Relaxed structures: Fm-3m Au(111) on Fm-3m CdF2(111)

7 cells of Au(111) on 4 of CdF2(111), with [3-1-2] along [10-1]; the film is strained by −1.1% and −1.1% in the plane and +1.6% along its normal. The learned potential PET-MAD placed the film on the substrate, for up to three pairs of terminations. DFT then relaxed up to 6 Å on each side of the interface, with the rest of the substrate held and the rest of the film rigid, and the same atoms of each slab alone.

The interface (Au35Cd24F48), relaxed in r2SCAN+rVV10:
107
Lattice="7.6063 0 0 -3.8031 6.5872 0 0 0 43.2" pbc="T T F"
F 0.002 0.004 6.947
F 3.805 0.004 6.947
F -1.9 3.297 6.947
F 1.903 3.297 6.947
Cd 1.905 1.1 7.725
Cd 5.708 1.1 7.725
Cd 0.004 4.394 7.725
Cd 3.807 4.394 7.725
F 0.002 2.197 8.521
F 3.805 2.197 8.521
F -1.899 5.491 8.521
F 1.904 5.491 8.521
F 1.903 1.099 10.064
F 5.706 1.099 10.064
F 0.001 4.393 10.064
F 3.804 4.393 10.064
Cd 0.001 2.196 10.827
Cd 3.804 2.196 10.827
Cd -1.901 5.489 10.827
Cd 1.902 5.489 10.827
F 0 0 11.61
F 3.803 0 11.61
F -1.902 3.293 11.61
F 1.901 3.293 11.61
F 0 2.196 13.149
F 3.803 2.196 13.149
F -1.902 5.489 13.149
F 1.902 5.489 13.149
Cd 0 0 13.925
Cd 3.803 0 13.925
Cd -1.902 3.294 13.925
Cd 1.902 3.294 13.925
F 1.902 1.098 14.701
F 5.705 1.098 14.701
F 0 4.391 14.701
F 3.803 4.391 14.701
F 0 0 16.254
F 3.803 0 16.254
F -1.902 3.294 16.254
F 1.902 3.294 16.254
Cd 1.902 1.098 17.03
Cd 5.705 1.098 17.03
Cd 0 4.391 17.03
Cd 3.803 4.391 17.03
F 0 2.196 17.807
F 3.803 2.196 17.807
F -1.902 5.489 17.807
F 1.902 5.489 17.807
F 1.902 1.098 19.353
F 5.705 1.095 19.351
F 0.001 4.393 19.351
F 3.8 4.393 19.351
Cd 0.003 2.194 20.127
Cd 3.801 2.194 20.127
Cd -1.902 5.492 20.127
Cd 1.901 5.489 20.135
F -1.901 3.294 20.883
F 1.903 3.298 20.908
F 0.003 6.584 20.91
F 3.798 6.585 20.908
F 0 2.196 22.437
F 3.803 2.194 22.439
F -1.903 5.489 22.439
F 1.902 5.489 22.466
Cd 3.805 0.007 23.241
Cd -1.902 3.293 23.191
Cd 1.895 3.292 23.238
Cd -3.799 6.582 23.238
F 1.9 1.099 23.941
F 5.718 1.118 23.955
F -0.024 4.391 23.953
F 3.813 4.371 23.958
Au 3.538 0.772 26.426
Au 1.375 2.694 26.428
Au 1.903 5.502 26.442
Au -3.01 6.447 26.429
Au 6.271 1.75 26.463
Au 4.076 3.592 26.466
Au -0.837 4.573 26.463
Au 6.772 0.146 28.874
Au 1.881 1.09 28.866
Au 4.593 2.03 28.864
Au -0.29 2.968 28.865
Au 2.422 3.912 28.873
Au -2.463 4.858 28.866
Au 0.252 5.797 28.874
Au 5.127 0.425 31.254
Au 0.238 1.366 31.254
Au 2.954 2.307 31.254
Au 5.671 3.248 31.254
Au 0.781 4.189 31.254
Au 3.498 5.13 31.254
Au -1.392 6.071 31.254
Au 3.503 0.737 33.668
Au 6.22 1.678 33.668
Au 1.33 2.619 33.668
Au 4.047 3.56 33.668
Au -0.843 4.501 33.668
Au 1.873 5.442 33.668
Au -3.016 6.383 33.668
Au 6.764 0.111 36.142
Au 1.874 1.052 36.142
Au 4.591 1.993 36.142
Au -0.299 2.934 36.142
Au 2.417 3.875 36.142
Au -2.472 4.816 36.142
Au 0.244 5.757 36.142

The strained slab of Fm-3m Au(111) alone (Au35), relaxed in r2SCAN+rVV10:
35
Lattice="7.6063 0 0 -3.8031 6.5872 0 0 0 23.04" pbc="T T F"
Au 3.537 0.807 6.703
Au 6.254 1.749 6.704
Au 1.364 2.69 6.704
Au 4.081 3.631 6.704
Au -0.809 4.572 6.703
Au 1.907 5.513 6.703
Au -2.983 6.454 6.703
Au 6.783 0.177 9.14
Au 1.893 1.118 9.139
Au 4.609 2.06 9.139
Au -0.28 3.001 9.139
Au 2.436 3.942 9.14
Au -2.453 4.883 9.139
Au 0.263 5.824 9.139
Au 5.147 0.482 11.524
Au 0.257 1.423 11.524
Au 2.974 2.364 11.524
Au 5.69 3.305 11.524
Au 0.8 4.246 11.524
Au 3.517 5.187 11.524
Au -1.373 6.128 11.524
Au 3.522 0.794 13.938
Au 6.239 1.735 13.938
Au 1.349 2.676 13.938
Au 4.066 3.617 13.938
Au -0.824 4.558 13.938
Au 1.893 5.499 13.938
Au -2.997 6.44 13.938
Au 6.783 0.168 16.412
Au 1.893 1.109 16.412
Au 4.61 2.05 16.412
Au -0.28 2.991 16.412
Au 2.437 3.932 16.412
Au -2.453 4.873 16.412
Au 0.263 5.814 16.412
